Relaxed surfaces of VTcMo2U8 (Pmmm)

Miller indices refer to the conventional cell with roughly a = 4.7 Å, b = 8.2 Å, c = 5.3 Å. A slab's termination, or an adsorbate's site, needn't be the most stable one. Unless it was free, the lattice is the bulk crystal's, which may come from another functional.

A (001) slab (8 Mo, 4 Tc, 32 U and 4 V atoms), relaxed in LDA with the first 20 atoms held:
48
Lattice="8.1516 0 0 0 9.4142 0 0 0 26.0038" pbc="T T F"
U 2.693 0 11.674
U 5.459 0 11.674
U 1.335 2.354 11.664
U 6.817 2.354 11.664
U 2.693 4.707 11.674
U 5.459 4.707 11.674
U 1.335 7.061 11.664
U 6.817 7.061 11.664
Tc 0 0 13.002
Mo 4.076 2.354 13.002
Tc 0 4.707 13.002
Mo 4.076 7.061 13.002
U 2.693 0 14.33
U 5.459 0 14.33
U 1.335 2.354 14.34
U 6.817 2.354 14.34
U 2.693 4.707 14.33
U 5.459 4.707 14.33
U 1.335 7.061 14.34
U 6.817 7.061 14.34
Mo 4.076 7.095 8.072
Tc 0 9.405 8.193
U 2.735 0.022 9.022
U 5.417 0.022 9.022
U 1.309 7.067 8.999
U 6.842 7.067 8.999
U 1.329 2.344 9.073
U 6.823 2.344 9.073
U 2.502 4.715 9.076
U 5.649 4.715 9.076
Mo 4.076 2.42 10.181
V 0 4.697 10.246
Mo 4.076 7.031 10.465
V 0 9.406 10.511
Mo 4.076 2.324 15.539
V 0 4.699 15.492
Mo 4.076 7.127 15.823
V 0 9.404 15.758
U 2.502 0.008 16.928
U 5.649 0.008 16.928
U 1.329 7.051 16.931
U 6.823 7.051 16.931
U 1.309 2.36 17.005
U 6.842 2.36 17.005
U 2.735 4.729 16.982
U 5.417 4.729 16.982
Tc 0 4.698 17.81
Mo 4.076 2.388 17.932

A (001) slab (4 Mo, 2 Tc, 16 U and 2 V atoms), relaxed in LDA with the first 12 atoms held:
24
Lattice="4.7071 0 0 0 8.1516 0 0 0 24.6756" pbc="T T F"
V 0 0 10.356
Mo 2.354 4.076 10.356
U 2.354 1.335 11.664
U 0 2.693 11.674
U 0 5.459 11.674
U 2.354 6.817 11.664
Tc 0 0 13.002
Mo 2.354 4.076 13.002
U 2.354 1.335 14.34
U 0 2.693 14.33
U 0 5.459 14.33
U 2.354 6.817 14.34
Mo 2.354 4.076 7.916
Tc 0 0 8.076
U 0 2.708 8.939
U 0 5.444 8.939
U 2.354 1.351 8.966
U 2.354 6.8 8.966
V 0 0 15.803
Mo 2.354 4.076 15.859
U 2.354 1.294 16.914
U 0 2.589 16.87
U 0 5.562 16.87
U 2.354 6.857 16.914

A (011) slab (6 Mo, 3 Tc, 24 U and 3 V atoms), relaxed in LDA with the first 12 atoms held:
36
Lattice="4.7071 0 0 0 9.7187 0 0 0 27.2822" pbc="T T F"
U 2.354 7.887 12.149
U 0 2.976 12.158
V 0 0 12.519
Mo 2.354 4.859 12.519
U 2.354 1.832 12.889
U 0 6.743 12.88
U 2.354 9.311 14.343
U 0 4.422 14.386
Tc 0 1.441 14.738
Mo 2.354 6.3 14.738
U 2.354 3.289 15.134
U 0 8.178 15.09
U 2.354 4.927 7.723
U 0 0.137 7.809
Mo 2.354 2.132 8.046
U 0 3.738 8.332
V 0 7.06 8.31
U 2.354 8.675 8.434
U 2.354 6.405 9.803
U 0 1.517 9.924
Mo 2.354 3.419 10.336
Tc 0 8.314 10.413
U 0 5.243 10.564
U 2.354 0.383 10.654
U 2.354 1.078 16.643
U 0 5.904 16.666
V 0 2.836 16.843
Mo 2.354 7.743 16.906
U 2.354 4.74 17.395
U 0 9.646 17.375
U 2.354 2.494 18.837
U 0 7.406 18.909
Tc 0 4.079 18.965
Mo 2.354 9.028 19.196
U 0 1.344 19.467
U 2.354 6.244 19.516

A (112) slab (10 Mo, 5 Tc, 40 U and 5 V atoms), relaxed in LDA with the first 12 atoms held:
60
Lattice="9.4131 0 0 -4.7076 9.7195 0 0 0 25.0595" pbc="T T F"
U -0.022 6.712 12.149
U 2.332 1.847 12.158
U 7.08 1.862 12.179
U 4.726 6.738 12.154
V 0 0 12.53
Mo 4.707 0 12.53
Tc -2.354 4.86 12.53
Mo 2.353 4.86 12.53
U -0.021 2.982 12.906
U 4.727 3.007 12.911
U -2.375 7.858 12.881
U 2.374 7.873 12.902
U 2.344 4.757 7.761
U 7.062 4.789 7.783
U 0.02 9.58 7.783
U 4.702 9.654 7.799
Mo 4.702 2.715 8.115
Mo 2.355 7.583 8.091
V 0.002 2.662 8.282
Tc -2.362 7.512 8.266
U 2.316 1.07 8.403
U 7.098 1.065 8.416
U -0.013 5.932 8.401
U 4.722 5.949 8.402
U 7.08 3.328 9.849
U 2.33 3.315 9.852
U -0.018 8.169 9.891
U 4.718 8.181 9.908
Tc 0.002 1.399 10.435
Mo 4.704 1.426 10.363
V -2.354 6.247 10.418
Mo 2.351 6.291 10.364
U -0.02 4.483 10.593
U 4.723 4.484 10.624
U -2.372 9.314 10.64
U 2.371 9.34 10.648
U 2.335 0.379 14.411
U 7.078 0.406 14.42
U -0.017 5.235 14.436
U 4.726 5.236 14.466
V 7.059 3.473 14.641
Tc 4.703 8.32 14.625
Mo 2.354 3.429 14.696
Mo 0.002 8.294 14.696
U -0.013 1.539 15.152
U 4.723 1.55 15.169
U -2.375 6.391 15.21
U 2.376 6.404 15.207
U -2.393 8.655 16.643
U -0.017 3.77 16.657
U 4.719 3.788 16.659
U 2.389 8.65 16.656
Tc 7.068 2.207 16.793
V 4.704 7.057 16.777
Mo 0.003 7.005 16.945
Mo 2.35 2.136 16.969
U 0.004 0.065 17.26
U 4.686 0.14 17.277
U -2.356 4.93 17.276
U 2.362 4.963 17.298

A (012) slab (10 Mo, 5 Tc, 40 U and 5 V atoms), relaxed in LDA with the first 24 atoms held:
60
Lattice="4.7071 0 0 0 17.1406 0 0 0 29.2618" pbc="T T F"
U 2.354 1.673 12.317
U 2.354 10.253 12.345
Mo 2.354 4.694 12.743
Mo 2.354 13.264 12.743
U 2.354 16.275 13.141
U 2.354 7.714 13.17
U 0 6.419 13.58
U 0 14.986 13.57
Tc 0 0.817 14.002
V 0 9.387 14.002
U 0 3.788 14.434
U 0 12.355 14.424
U 2.354 11.061 14.834
U 2.354 2.499 14.862
Mo 2.354 5.51 15.26
Mo 2.354 14.081 15.26
U 2.354 8.521 15.658
U 2.354 17.101 15.686
U 0 7.233 16.086
U 0 15.807 16.096
V 0 1.634 16.518
Tc 0 10.204 16.518
U 0 4.602 16.94
U 0 13.175 16.95
Mo 2.354 3.148 8.02
U 2.354 6.023 8.194
U 0 4.716 8.452
U 0 2.171 9.318
V 0 7.91 9.251
U 0 10.777 9.516
U 2.354 9.45 9.813
U 2.354 0.836 9.861
Mo 2.354 12.585 10.228
Mo 2.354 3.904 10.354
U 2.354 6.908 10.562
U 2.354 15.491 10.666
U 0 5.579 10.996
U 0 14.13 10.962
V 0 17.087 11.348
Tc 0 8.589 11.603
U 0 2.928 11.856
U 0 11.54 11.906
U 2.354 3.32 17.385
U 2.354 11.904 17.43
Mo 2.354 6.326 17.731
Mo 2.354 14.938 17.956
U 2.354 0.765 18.237
U 2.354 9.351 18.232
U 0 8.02 18.622
U 0 16.581 18.586
Tc 0 2.267 18.833
V 0 10.953 18.891
U 0 13.962 19.409
U 0 5.457 19.537
U 2.354 4.134 19.803
U 2.354 12.644 19.941
Mo 2.354 6.977 20.262
U 2.354 10.101 20.743
U 0 8.781 20.999
Tc 0 11.641 21.096
